Relaxed structures from a DFT study of atomic Cl adsorbed on Si-terminated CoSi2(111) precovered with 6.3 CH2CHCH2 per nm²

They can include metastable forms and reference structures, such as a clean host or a free molecule. Learned potentials proposed many of the starting structures, and made any amorphous part.

A slab (C21ClCo36H35Si72), relaxed in rev-vdW-DF2 with the first 54 atoms held:
165
Lattice="11.3475 0 0 -5.6737 9.8272 0 0 0 30" pbc="T T F"
Si 0 2.184 6
Si 3.783 2.184 6
Si 7.565 2.184 6
Si -1.891 5.46 6
Si 1.891 5.46 6
Si 5.674 5.46 6
Si -3.782 8.735 6
Si 0 8.735 6
Si 3.783 8.735 6
Co 1.891 1.092 6.772
Co 5.674 1.092 6.772
Co 9.456 1.092 6.772
Co 0 4.368 6.772
Co 3.783 4.368 6.772
Co 7.565 4.368 6.772
Co -1.891 7.643 6.772
Co 1.891 7.643 6.772
Co 5.674 7.643 6.772
Si 0 0 7.544
Si 3.783 0 7.544
Si 7.565 0 7.544
Si -1.891 3.276 7.544
Si 1.891 3.276 7.544
Si 5.674 3.276 7.544
Si -3.783 6.552 7.544
Si 0 6.552 7.544
Si 3.783 6.552 7.544
Si 1.891 1.092 9.088
Si 5.674 1.092 9.088
Si 9.456 1.092 9.088
Si 0 4.368 9.088
Si 3.783 4.368 9.088
Si 7.565 4.368 9.088
Si -1.891 7.643 9.088
Si 1.891 7.643 9.088
Si 5.674 7.643 9.088
Co 0 0 9.861
Co 3.783 0 9.861
Co 7.565 0 9.861
Co -1.891 3.276 9.861
Co 1.891 3.276 9.861
Co 5.674 3.276 9.861
Co -3.783 6.552 9.861
Co 0 6.552 9.861
Co 3.783 6.552 9.861
Si 0 2.184 10.633
Si 3.783 2.184 10.633
Si 7.565 2.184 10.633
Si -1.891 5.46 10.633
Si 1.891 5.46 10.633
Si 5.674 5.46 10.633
Si -3.782 8.735 10.633
Si 0 8.735 10.633
Si 3.783 8.735 10.633
Si 1.881 3.252 12.137
Si 5.668 3.262 12.134
Si 9.452 3.268 12.147
Si -0.021 6.516 12.148
Si 3.784 6.528 12.139
Si -1.916 9.793 12.145
Si 1.903 9.812 12.126
Si 5.684 9.796 12.146
Si -3.772 6.535 12.15
Co -0.024 8.701 12.931
Co -0.015 2.155 13.02
Co 3.751 2.159 13.01
Co 7.542 2.157 13.006
Co 1.873 5.427 13.011
Co 5.664 5.432 13.031
Co 3.763 8.71 13.015
Co -1.911 5.453 13.077
Co -3.784 8.693 13.07
Si 5.655 1.06 13.479
Si 9.448 1.073 13.54
Si 1.873 7.63 13.508
Si 1.883 1.063 13.559
Si -0.009 4.349 13.554
Si 7.562 4.341 13.563
Si 3.776 4.354 13.551
Si 5.659 7.628 13.55
Si -1.858 7.652 13.659
Si 0.596 9.068 15.228
Si 8.279 2.537 15.298
Si 0.764 2.578 15.29
Si 4.515 2.602 15.256
Si 6.382 5.835 15.305
Si 2.631 5.875 15.269
Si 4.473 9.138 15.327
Si -1.202 5.859 15.358
Si -3.092 9.099 15.375
Co 6.402 1.45 15.522
Co 2.659 1.476 15.618
Co 10.219 1.506 15.594
Co 0.742 4.787 15.611
Co 4.508 4.778 15.648
Co 6.362 8.032 15.625
Co 2.562 8.083 15.582
Co 8.28 4.719 15.664
Co -1.237 8.01 15.981
Si -1.14 3.655 16.541
Si 0.743 0.428 16.649
Si 8.24 0.399 16.64
Si 4.538 0.481 16.591
Si 2.624 3.695 16.627
Si 0.799 6.927 16.603
Si 6.377 3.629 16.657
Si -3.184 6.87 16.706
Si 4.493 6.964 16.654
C -0.918 8.225 18.055
C -0.677 9.697 18.324
H 6.907 5.842 18.425
C 0.175 7.216 18.369
H 6.06 0.09 18.47
C 8.542 0.698 18.536
H 6.462 2.068 18.479
C 6.105 3.109 18.508
C 2.431 3.329 18.499
H 3.052 6.576 18.511
C -3.752 6.702 18.544
C 3.961 7.208 18.489
H -1.856 7.933 18.522
H 3.6 8.241 18.494
C 0.593 0.351 18.569
H 9.61 0.436 18.569
H 1.401 2.962 18.602
H 5.015 3.046 18.645
H 8.533 1.792 18.654
H 3.087 2.456 18.656
Cl -1.051 3.622 18.686
H -0.254 6.26 18.705
H 5.626 9.289 18.717
H 6.952 7.563 18.764
H 0.015 1.228 18.9
H 0.911 7.538 19.117
H -3.162 9.246 19.129
H 4.451 0.271 19.189
C 1.796 0.186 19.429
C 2.73 4.369 19.511
H 3.765 4.713 19.531
H -2.1 5.641 19.543
H 7.811 4.008 19.568
C 7.892 0.053 19.719
C 6.748 3.776 19.673
C -2.84 6.427 19.693
C 4.754 6.94 19.722
H 2.082 8.799 19.681
H 5.272 5.981 19.792
C 1.881 4.883 20.409
H 0.834 4.579 20.455
C 2.021 0.859 20.562
C 6.155 4.028 20.845
C 4.832 7.763 20.776
H 4.343 8.739 20.8
C 7.571 0.677 20.858
H 1.339 1.637 20.915
C -2.883 7.034 20.886
H 7.694 1.752 20.989
H 5.106 3.784 21.03
H 2.218 5.637 21.124
H -3.599 7.825 21.111
H 2.906 0.665 21.172
H 7.159 0.117 21.7
H 6.711 4.489 21.664
H -2.183 6.752 21.675
H 5.4 7.473 21.662

A slab (C21ClCo36H35Si72), relaxed in rev-vdW-DF2 with the first 54 atoms held:
165
Lattice="11.3475 0 0 -5.6737 9.8272 0 0 0 30" pbc="T T F"
Si 0 2.184 6
Si 3.783 2.184 6
Si 7.565 2.184 6
Si -1.891 5.46 6
Si 1.891 5.46 6
Si 5.674 5.46 6
Si -3.782 8.735 6
Si 0 8.735 6
Si 3.783 8.735 6
Co 1.891 1.092 6.772
Co 5.674 1.092 6.772
Co 9.456 1.092 6.772
Co 0 4.368 6.772
Co 3.783 4.368 6.772
Co 7.565 4.368 6.772
Co -1.891 7.643 6.772
Co 1.891 7.643 6.772
Co 5.674 7.643 6.772
Si 0 0 7.544
Si 3.783 0 7.544
Si 7.565 0 7.544
Si -1.891 3.276 7.544
Si 1.891 3.276 7.544
Si 5.674 3.276 7.544
Si -3.783 6.552 7.544
Si 0 6.552 7.544
Si 3.783 6.552 7.544
Si 1.891 1.092 9.088
Si 5.674 1.092 9.088
Si 9.456 1.092 9.088
Si 0 4.368 9.088
Si 3.783 4.368 9.088
Si 7.565 4.368 9.088
Si -1.891 7.643 9.088
Si 1.891 7.643 9.088
Si 5.674 7.643 9.088
Co 0 0 9.861
Co 3.783 0 9.861
Co 7.565 0 9.861
Co -1.891 3.276 9.861
Co 1.891 3.276 9.861
Co 5.674 3.276 9.861
Co -3.783 6.552 9.861
Co 0 6.552 9.861
Co 3.783 6.552 9.861
Si 0 2.184 10.633
Si 3.783 2.184 10.633
Si 7.565 2.184 10.633
Si -1.891 5.46 10.633
Si 1.891 5.46 10.633
Si 5.674 5.46 10.633
Si -3.782 8.735 10.633
Si 0 8.735 10.633
Si 3.783 8.735 10.633
Si 1.883 3.253 12.139
Si 5.665 3.256 12.135
Si 9.457 3.268 12.145
Si -3.772 6.539 12.147
Si -0.019 6.518 12.149
Si 3.781 6.529 12.14
Si -1.918 9.794 12.146
Si 1.904 9.81 12.126
Si 5.681 9.797 12.147
Co -0.026 8.705 12.924
Co -0.015 2.159 13.026
Co 3.752 2.156 13.013
Co 7.546 2.151 13.005
Co 1.875 5.426 13.018
Co 5.659 5.433 13.022
Co 3.759 8.71 13.021
Co -1.907 5.459 13.07
Co -3.789 8.691 13.068
Si 5.659 1.059 13.489
Si 9.453 1.073 13.547
Si 7.559 4.34 13.529
Si 1.866 7.629 13.509
Si 1.881 1.062 13.557
Si -0.01 4.354 13.559
Si 3.778 4.351 13.56
Si 5.654 7.627 13.556
Si -1.859 7.662 13.665
Si 0.568 9.049 15.232
Si 8.283 2.534 15.286
Si 0.765 2.594 15.29
Si 4.52 2.585 15.26
Si 6.376 5.82 15.296
Si 2.634 5.863 15.282
Si 4.46 9.132 15.33
Si -1.201 5.881 15.351
Si -3.136 9.104 15.374
Co 6.412 1.43 15.543
Co 2.651 1.481 15.613
Co 10.229 1.506 15.613
Co 8.294 4.723 15.595
Co 0.736 4.8 15.624
Co 6.336 8.008 15.645
Co 2.544 8.073 15.584
Co 4.511 4.755 15.664
Co -1.285 8.031 16.007
Si -1.149 3.671 16.53
Si 8.248 0.39 16.638
Si 4.528 0.485 16.599
Si 6.402 3.631 16.622
Si 2.625 3.682 16.643
Si 0.769 6.941 16.614
Si 0.722 0.44 16.674
Si -3.187 6.829 16.706
Si 4.454 6.962 16.674
C -1.02 8.288 18.076
H 6.344 2.098 18.447
H 1.453 2.667 18.427
H 7.011 5.625 18.412
C 0.1 7.3 18.369
C -0.868 9.769 18.389
C 8.726 0.522 18.509
C 6.578 3.175 18.485
C 2.352 3.307 18.502
H 3.25 6.036 18.505
C -3.771 6.566 18.536
C 3.831 6.978 18.517
H -1.949 7.949 18.532
H 3.927 9.675 18.517
C 0.889 0.009 18.557
H 9.131 1.539 18.595
H 3.092 7.788 18.55
H 5.894 8.958 18.622
H -3.757 9.44 18.638
H 5.805 0.225 18.741
H 7.653 3.241 18.716
Cl -1.112 3.729 18.672
H -0.335 6.356 18.734
H 6.83 7.352 18.692
H 3.154 2.636 18.851
H 4.066 0.303 19.121
H 0.846 7.635 19.105
H 1.333 5.134 19.172
H 4.709 3.972 19.345
C 2.05 4.374 19.494
C 5.762 3.787 19.567
C 7.893 0.225 19.708
C 0.585 0.873 19.733
C 4.671 6.97 19.744
H -0.414 1.31 19.778
H -2.202 5.647 19.793
H 5.374 6.146 19.835
C -2.933 6.457 19.764
H 1.734 9.075 19.762
C 2.514 4.425 20.748
H 2.424 0.659 20.786
C 7.787 1.031 20.77
C 1.411 1.073 20.766
H 8.286 2.002 20.797
C 6.219 4.086 20.788
C -3.059 7.252 20.836
C 4.588 7.83 20.767
H 3.902 8.677 20.783
H -3.787 8.066 20.869
H 3.209 3.675 21.134
H 7.266 3.95 21.063
H 2.218 5.224 21.429
H 5.564 4.512 21.55
H 7.205 0.748 21.648
H 1.108 1.676 21.623
H 5.229 7.704 21.642
H -2.434 7.106 21.718

A slab (C21ClCo36H35Si72), relaxed in rev-vdW-DF2 with the first 54 atoms held:
165
Lattice="11.3475 0 0 -5.6737 9.8272 0 0 0 30" pbc="T T F"
Si 0 2.184 6
Si 3.783 2.184 6
Si 7.565 2.184 6
Si -1.891 5.46 6
Si 1.891 5.46 6
Si 5.674 5.46 6
Si -3.782 8.735 6
Si 0 8.735 6
Si 3.783 8.735 6
Co 1.891 1.092 6.772
Co 5.674 1.092 6.772
Co 9.456 1.092 6.772
Co 0 4.368 6.772
Co 3.783 4.368 6.772
Co 7.565 4.368 6.772
Co -1.891 7.643 6.772
Co 1.891 7.643 6.772
Co 5.674 7.643 6.772
Si 0 0 7.544
Si 3.783 0 7.544
Si 7.565 0 7.544
Si -1.891 3.276 7.544
Si 1.891 3.276 7.544
Si 5.674 3.276 7.544
Si -3.783 6.552 7.544
Si 0 6.552 7.544
Si 3.783 6.552 7.544
Si 1.891 1.092 9.088
Si 5.674 1.092 9.088
Si 9.456 1.092 9.088
Si 0 4.368 9.088
Si 3.783 4.368 9.088
Si 7.565 4.368 9.088
Si -1.891 7.643 9.088
Si 1.891 7.643 9.088
Si 5.674 7.643 9.088
Co 0 0 9.861
Co 3.783 0 9.861
Co 7.565 0 9.861
Co -1.891 3.276 9.861
Co 1.891 3.276 9.861
Co 5.674 3.276 9.861
Co -3.783 6.552 9.861
Co 0 6.552 9.861
Co 3.783 6.552 9.861
Si 0 2.184 10.633
Si 3.783 2.184 10.633
Si 7.565 2.184 10.633
Si -1.891 5.46 10.633
Si 1.891 5.46 10.633
Si 5.674 5.46 10.633
Si -3.782 8.735 10.633
Si 0 8.735 10.633
Si 3.783 8.735 10.633
Si 1.879 3.249 12.141
Si -1.888 3.269 12.148
Si 5.67 3.255 12.133
Si -3.769 6.539 12.147
Si -0.022 6.515 12.15
Si 3.779 6.529 12.136
Si -1.916 9.794 12.145
Si 1.9 9.812 12.126
Si 5.681 9.802 12.146
Co -0.028 8.703 12.934
Co -0.015 2.16 13.033
Co 3.758 2.154 13.01
Co 7.548 2.153 13.01
Co 1.871 5.423 13.014
Co 5.66 5.434 13.015
Co 3.758 8.71 13.014
Co -1.907 5.455 13.076
Co -3.788 8.698 13.065
Si 5.662 1.059 13.496
Si 9.453 1.073 13.546
Si 3.776 4.347 13.538
Si 7.557 4.341 13.536
Si 1.867 7.625 13.504
Si 5.655 7.629 13.541
Si 1.886 1.071 13.563
Si -0.007 4.354 13.583
Si -1.863 7.653 13.658
Si 0.595 9.058 15.236
Si 8.282 2.54 15.297
Si 0.77 2.584 15.318
Si 4.538 2.594 15.256
Si 2.627 5.847 15.267
Si 6.384 5.845 15.282
Si 4.46 9.133 15.313
Si -1.205 5.868 15.364
Si -3.109 9.12 15.355
Co 6.42 1.434 15.552
Co 2.666 1.497 15.625
Co 10.228 1.507 15.611
Co 8.272 4.73 15.609
Co 4.531 4.768 15.612
Co 6.351 8.032 15.622
Co 2.554 8.059 15.574
Co 0.736 4.777 15.668
Co -1.256 8.029 15.978
Si -1.17 3.663 16.544
Si 0.73 0.431 16.64
Si 8.265 0.376 16.639
Si 4.543 0.482 16.601
Si 0.783 6.929 16.623
Si 4.462 6.949 16.63
Si 2.661 3.694 16.657
Si 6.393 3.656 16.666
Si -3.195 6.892 16.69
C -0.971 8.253 18.06
H 3.101 6.139 18.423
H 6.707 6.156 18.42
C 0.126 7.252 18.38
C -0.787 9.728 18.373
C 8.789 0.47 18.507
H 5.508 2.322 18.496
H 7.262 2.378 18.469
C 6.363 3.016 18.506
H -3.065 5.364 18.538
C -3.556 6.344 18.513
C 3.84 6.96 18.465
H -1.913 7.933 18.502
H 3.25 7.878 18.548
H -3.681 9.413 18.51
H 4.016 9.66 18.461
C -4.713 9.803 18.493
H 9.168 1.495 18.614
C 2.925 3.582 18.568
H 5.982 8.916 18.605
H 5.911 0.171 18.662
H 3.062 2.497 18.728
Cl -1.41 3.714 18.684
H -0.309 6.302 18.732
H 3.887 4.068 18.783
H 0.864 7.576 19.126
H 4.201 0.262 19.156
H 0.859 3.647 19.258
C 1.84 4.071 19.457
C 8.004 0.114 19.724
C 0.748 0.888 19.65
H -0.201 1.43 19.691
H 5.207 5.813 19.747
C 4.702 6.777 19.66
C 6.384 3.732 19.812
C -3.293 7.048 19.803
H 1.906 8.936 19.783
H 7.207 4.424 19.998
H -3.86 7.959 20
C 1.959 4.932 20.474
H 2.571 0.503 20.678
C 1.615 1.035 20.659
H 4.692 2.797 20.713
H -1.904 5.67 20.655
C 4.846 7.653 20.663
H 4.345 8.624 20.677
C 7.866 0.912 20.789
H 8.284 1.92 20.812
C 5.527 3.495 20.814
H 2.908 5.387 20.759
C -2.483 6.589 20.769
H 1.084 5.205 21.07
H 1.405 1.698 21.498
H 5.477 7.416 21.521
H 7.318 0.587 21.675
H -2.368 7.135 21.707
H 5.633 4.002 21.775

A slab (C21ClCo36H35Si72), relaxed in rev-vdW-DF2 with the first 54 atoms held:
165
Lattice="11.3475 0 0 -5.6737 9.8272 0 0 0 30" pbc="T T F"
Si 0 2.184 6
Si 3.783 2.184 6
Si 7.565 2.184 6
Si -1.891 5.46 6
Si 1.891 5.46 6
Si 5.674 5.46 6
Si -3.782 8.735 6
Si 0 8.735 6
Si 3.783 8.735 6
Co 1.891 1.092 6.772
Co 5.674 1.092 6.772
Co 9.456 1.092 6.772
Co 0 4.368 6.772
Co 3.783 4.368 6.772
Co 7.565 4.368 6.772
Co -1.891 7.643 6.772
Co 1.891 7.643 6.772
Co 5.674 7.643 6.772
Si 0 0 7.544
Si 3.783 0 7.544
Si 7.565 0 7.544
Si -1.891 3.276 7.544
Si 1.891 3.276 7.544
Si 5.674 3.276 7.544
Si -3.783 6.552 7.544
Si 0 6.552 7.544
Si 3.783 6.552 7.544
Si 1.891 1.092 9.088
Si 5.674 1.092 9.088
Si 9.456 1.092 9.088
Si 0 4.368 9.088
Si 3.783 4.368 9.088
Si 7.565 4.368 9.088
Si -1.891 7.643 9.088
Si 1.891 7.643 9.088
Si 5.674 7.643 9.088
Co 0 0 9.861
Co 3.783 0 9.861
Co 7.565 0 9.861
Co -1.891 3.276 9.861
Co 1.891 3.276 9.861
Co 5.674 3.276 9.861
Co -3.783 6.552 9.861
Co 0 6.552 9.861
Co 3.783 6.552 9.861
Si 0 2.184 10.633
Si 3.783 2.184 10.633
Si 7.565 2.184 10.633
Si -1.891 5.46 10.633
Si 1.891 5.46 10.633
Si 5.674 5.46 10.633
Si -3.782 8.735 10.633
Si 0 8.735 10.633
Si 3.783 8.735 10.633
Si 1.884 3.255 12.137
Si 5.669 3.259 12.135
Si 9.454 3.268 12.146
Si -3.773 6.534 12.147
Si -0.019 6.519 12.148
Si 3.782 6.529 12.139
Si -1.914 9.795 12.143
Si 1.901 9.811 12.127
Si 5.68 9.799 12.144
Co -0.027 8.703 12.941
Co -0.014 2.16 13.023
Co 3.756 2.159 13.009
Co 7.547 2.153 13.009
Co 1.876 5.428 13.015
Co 5.662 5.432 13.027
Co 3.761 8.712 13.015
Co -1.91 5.454 13.071
Co -3.789 8.694 13.062
Si 1.884 1.065 13.548
Si 5.66 1.063 13.493
Si 9.454 1.075 13.545
Si 1.872 7.63 13.51
Si 5.657 7.627 13.549
Si 7.56 4.339 13.551
Si -0.01 4.356 13.557
Si 3.778 4.352 13.556
Si -1.866 7.651 13.651
Si 0.606 9.072 15.236
Si 8.292 2.534 15.298
Si 0.776 2.595 15.283
Si 4.529 2.599 15.261
Si 6.385 5.825 15.301
Si 2.637 5.872 15.273
Si 4.481 9.137 15.319
Si -1.206 5.873 15.354
Si -3.106 9.116 15.352
Co 6.417 1.448 15.544
Co 2.662 1.485 15.601
Co 10.241 1.511 15.605
Co 8.284 4.716 15.635
Co 0.744 4.799 15.615
Co 6.366 8.02 15.627
Co 2.566 8.082 15.581
Co 4.515 4.768 15.655
Co -1.245 8.036 15.962
Si -1.133 3.667 16.535
Si 8.265 0.395 16.635
Si 4.543 0.488 16.593
Si 2.632 3.689 16.635
Si 0.789 6.936 16.61
Si 4.484 6.963 16.641
Si 0.736 0.442 16.652
Si 6.399 3.638 16.681
Si -3.186 6.889 16.696
C -0.969 8.261 18.047
H 6.867 5.936 18.442
C 0.128 7.258 18.366
C -0.801 9.737 18.366
H 9.711 0.145 18.485
C 8.709 0.61 18.508
H 6.67 2.064 18.455
C 6.2 3.058 18.534
C 2.432 3.266 18.498
C -3.44 6.302 18.523
H 3.079 6.359 18.462
C 3.914 7.087 18.473
H -1.911 7.939 18.485
H -3.678 9.459 18.55
C -4.728 9.798 18.516
H 8.901 1.686 18.627
H 3.085 2.384 18.628
H 1.4 2.9 18.587
H -2.799 5.412 18.551
H 3.443 8.071 18.55
H 6.01 8.874 18.568
H 5.889 0.187 18.671
H 5.12 2.869 18.651
Cl -1.065 3.719 18.684
H -0.309 6.309 18.713
H 4.176 0.262 19.144
H 0.864 7.58 19.116
C 2.732 4.272 19.545
H 3.774 4.593 19.597
C 7.977 0.1 19.707
C 0.647 0.797 19.721
H 7.816 3.951 19.732
H 5.34 5.898 19.68
C 4.766 6.827 19.664
H 1.934 8.901 19.678
H -0.35 1.242 19.788
C 6.754 3.702 19.757
C -3.28 7.045 19.808
H -3.936 7.899 19.985
C 1.875 4.787 20.435
H 0.822 4.501 20.456
H 2.496 0.543 20.744
C 1.487 0.966 20.748
H -1.781 5.812 20.692
C 4.832 7.615 20.744
C 7.834 0.78 20.849
C -2.445 6.675 20.79
H 4.279 8.553 20.82
C 6.091 3.893 20.904
H 8.201 1.801 20.964
H 5.037 3.631 21.021
H 2.215 5.519 21.172
H 1.202 1.55 21.625
H 5.459 7.34 21.595
H 7.333 0.336 21.712
H -2.396 7.235 21.725
H 6.595 4.317 21.774

A slab (C21Co36H35Si72), relaxed in rev-vdW-DF2 with the first 54 atoms held:
164
Lattice="11.3475 0 0 -5.6737 9.8272 0 0 0 30" pbc="T T F"
Si 0 2.184 6
Si 3.783 2.184 6
Si 7.565 2.184 6
Si -1.891 5.46 6
Si 1.891 5.46 6
Si 5.674 5.46 6
Si -3.782 8.735 6
Si 0 8.735 6
Si 3.783 8.735 6
Co 1.891 1.092 6.772
Co 5.674 1.092 6.772
Co 9.456 1.092 6.772
Co 0 4.368 6.772
Co 3.783 4.368 6.772
Co 7.565 4.368 6.772
Co -1.891 7.643 6.772
Co 1.891 7.643 6.772
Co 5.674 7.643 6.772
Si 0 0 7.544
Si 3.783 0 7.544
Si 7.565 0 7.544
Si -1.891 3.276 7.544
Si 1.891 3.276 7.544
Si 5.674 3.276 7.544
Si -3.783 6.552 7.544
Si 0 6.552 7.544
Si 3.783 6.552 7.544
Si 1.891 1.092 9.088
Si 5.674 1.092 9.088
Si 9.456 1.092 9.088
Si 0 4.368 9.088
Si 3.783 4.368 9.088
Si 7.565 4.368 9.088
Si -1.891 7.643 9.088
Si 1.891 7.643 9.088
Si 5.674 7.643 9.088
Co 0 0 9.861
Co 3.783 0 9.861
Co 7.565 0 9.861
Co -1.891 3.276 9.861
Co 1.891 3.276 9.861
Co 5.674 3.276 9.861
Co -3.783 6.552 9.861
Co 0 6.552 9.861
Co 3.783 6.552 9.861
Si 0 2.184 10.633
Si 3.783 2.184 10.633
Si 7.565 2.184 10.633
Si -1.891 5.46 10.633
Si 1.891 5.46 10.633
Si 5.674 5.46 10.633
Si -3.782 8.735 10.633
Si 0 8.735 10.633
Si 3.783 8.735 10.633
Si 1.882 3.259 12.141
Si 5.662 3.255 12.135
Si -3.774 6.538 12.148
Si 3.778 6.531 12.143
Si -1.918 9.793 12.143
Si 1.906 9.813 12.123
Si 5.679 9.794 12.148
Si 9.454 3.273 12.154
Si -0.024 6.52 12.152
Co -0.02 8.711 12.898
Co 7.545 2.149 13.005
Co -0.016 2.162 13.022
Co 3.748 2.153 13.011
Co 1.87 5.43 13.016
Co 5.654 5.428 13.024
Co 3.759 8.711 13.028
Co -1.91 5.468 13.078
Co -3.787 8.683 13.072
Si 1.88 1.056 13.543
Si 5.656 1.056 13.481
Si 9.454 1.068 13.549
Si 7.554 4.34 13.535
Si 1.861 7.633 13.507
Si -0.01 4.363 13.567
Si 3.77 4.352 13.562
Si 5.652 7.623 13.557
Si -1.838 7.679 13.681
Si 0.497 9.02 15.217
Si 8.249 2.509 15.257
Si 0.756 2.578 15.254
Si 4.499 2.573 15.257
Si 6.338 5.8 15.299
Si -1.25 5.897 15.35
Si 2.591 5.861 15.286
Si 4.439 9.108 15.332
Si -3.154 9.091 15.367
Co 6.385 1.406 15.547
Co 2.633 1.466 15.605
Co 10.217 1.494 15.641
Co 8.261 4.695 15.629
Co 2.505 8.081 15.593
Co 4.469 4.745 15.679
Co 0.684 4.793 15.669
Co 6.321 7.987 15.654
Co -1.338 8.017 16.075
Si -1.19 3.642 16.42
Si 0.709 0.402 16.645
Si 8.222 0.389 16.641
Si 4.507 0.476 16.61
Si 6.362 3.606 16.615
Si 2.591 3.664 16.623
Si 0.736 6.955 16.622
Si -3.232 6.81 16.704
Si 4.42 6.95 16.673
C -1.067 8.289 18.136
H 1.334 2.614 18.299
H 6.817 5.745 18.395
C 0.112 7.358 18.387
C -0.941 9.782 18.419
H 9.646 0.02 18.524
C 8.727 0.631 18.507
H 9.068 1.679 18.549
H 6.296 2.082 18.45
C 6.474 3.17 18.487
C 2.203 3.279 18.465
H 3.17 6.114 18.545
C -3.628 6.369 18.541
C 3.813 7.016 18.522
C -4.817 9.806 18.523
H -1.961 7.908 18.633
H 3.132 7.876 18.561
H 5.857 8.932 18.615
H -3.799 9.388 18.622
H 5.711 0.249 18.821
H 7.528 3.279 18.787
H -2.166 4.741 18.832
H -0.268 6.428 18.83
H 2.99 2.636 18.89
H 0.999 5.013 19.021
H 3.953 0.333 19.099
H -3.964 7.257 19.099
H 0.888 7.754 19.059
H 4.555 4.017 19.181
C -2.63 5.602 19.335
C 1.773 4.343 19.405
C 5.567 3.762 19.509
H -0.287 1.564 19.584
C 7.933 0.311 19.727
C 0.584 0.904 19.664
C 4.699 6.984 19.716
H 5.379 6.139 19.784
H 1.79 9.154 19.785
C -2.271 5.878 20.594
C 2.199 4.503 20.664
C 4.689 7.852 20.735
C 1.297 0.926 20.795
C 7.841 1.108 20.797
H 8.325 2.087 20.819
C 5.897 3.973 20.789
H 4.034 8.723 20.773
H 2.171 0.282 20.932
H 2.953 3.844 21.1
H -1.531 5.271 21.121
H -2.699 6.725 21.138
H 6.898 3.766 21.168
H 1.812 5.304 21.295
H 5.181 4.399 21.494
H 1.039 1.594 21.617
H 5.367 7.715 21.582
H 7.288 0.809 21.689
